Relaxed point defects in Ni2MgO3 (R3m)

Each is one defect in a periodic cell, named by the atoms that it adds and removes. Nearby atoms may have rearranged, and its site needn't be the most stable one. Unless it was free, the lattice is the bulk crystal's, which may come from another functional.

One Ni vacancy (Mg18Ni35O54), relaxed in r2SCAN+U:
107
Lattice="4.4272 7.6681 0 -8.8543 0 0 -7.3786 11.0761 14.6726" pbc="T T T"
Ni -7.412 2.498 0.002
Ni -1.442 2.497 0.002
Ni -4.427 2.556 0.007
Ni -5.869 5.171 0.002
Ni -2.985 5.17 0.002
Ni -1.543 7.668 0.002
Ni 1.543 7.668 0.001
O 0 3.398 1.242
O -1.484 5.969 1.242
O 1.485 5.969 1.242
O -5.903 3.408 1.252
O -2.952 3.408 1.253
O -4.427 5.886 1.312
O 0 8.52 1.252
O -2.884 8.559 1.312
O 2.884 8.559 1.313
Ni -4.427 7.668 2.267
Ni -7.366 2.56 2.505
Ni -4.427 2.556 2.504
Ni -1.489 2.56 2.505
Ni -5.899 5.099 2.505
Ni -2.955 5.099 2.505
Ni 0 5.112 2.491
Ni -1.466 7.678 2.505
Ni 1.466 7.678 2.505
O -4.427 4.25 3.723
O -7.38 4.261 3.697
O -1.474 4.261 3.698
O -5.891 6.823 3.664
O -2.963 6.823 3.665
O 0 6.814 3.697
O -4.427 9.358 3.665
O -1.466 9.378 3.724
O 1.467 9.377 3.723
Ni -7.374 5.967 4.914
Ni -4.427 5.977 4.895
Ni -1.48 5.967 4.914
Ni -5.892 8.513 4.895
Ni -2.963 8.514 4.895
Ni 0.001 8.522 4.928
Ni -4.427 11.071 4.914
Ni -1.474 11.076 4.928
Ni 1.475 11.076 4.929
O -8.854 5.112 6.133
O -5.903 5.117 6.135
O -2.951 5.115 6.136
O -7.375 7.666 6.135
O -4.429 7.667 6.131
O -1.478 7.665 6.134
O -5.9 10.223 6.136
O -2.955 10.224 6.134
O 0.001 10.225 6.152
Mg -8.853 6.815 7.329
Mg -5.903 6.816 7.327
Mg -2.953 6.814 7.327
Mg -7.376 9.372 7.334
Mg -4.43 9.372 7.327
Mg -1.476 9.372 7.329
Mg -5.903 11.928 7.334
Mg -2.952 11.93 7.329
Mg 0.001 11.931 7.334
O -11.807 8.52 8.535
O -8.851 8.519 8.553
O -5.906 8.521 8.552
O -10.329 11.079 8.553
O -7.378 11.077 8.559
O -4.43 11.079 8.552
O -8.855 13.63 8.552
O -5.902 13.629 8.552
O -2.952 13.632 8.552
Mg -13.279 7.669 9.756
Mg -10.333 7.669 9.756
Mg -7.379 7.671 9.77
Mg -11.806 10.222 9.756
Mg -8.844 10.23 9.791
Mg -5.913 10.23 9.792
Mg -10.328 12.778 9.77
Mg -7.378 12.769 9.792
Mg -4.43 12.778 9.77
O -13.272 9.367 10.941
O -10.34 9.366 10.94
O -7.379 14.495 10.941
O -7.379 9.377 10.993
O -11.807 11.929 10.965
O -8.85 11.926 10.993
O -5.907 11.926 10.994
O -10.331 14.483 10.964
O -4.427 14.483 10.965
Ni -13.271 11.066 12.168
Ni -10.34 11.066 12.168
Ni -11.806 13.632 12.184
Ni -8.852 13.646 12.168
Ni -5.906 13.646 12.168
Ni -10.317 16.184 12.168
Ni -7.379 16.188 12.169
Ni -4.441 16.184 12.168
Ni -7.379 11.076 12.402
O -14.69 10.185 13.361
O -11.806 10.225 13.425
O -8.921 10.185 13.361
O -13.291 12.775 13.433
O -10.322 12.775 13.434
O -7.38 12.857 13.361
O -11.806 15.345 13.434
O -8.855 15.336 13.424
O -5.903 15.336 13.425
Ni -7.379 16.188 14.671
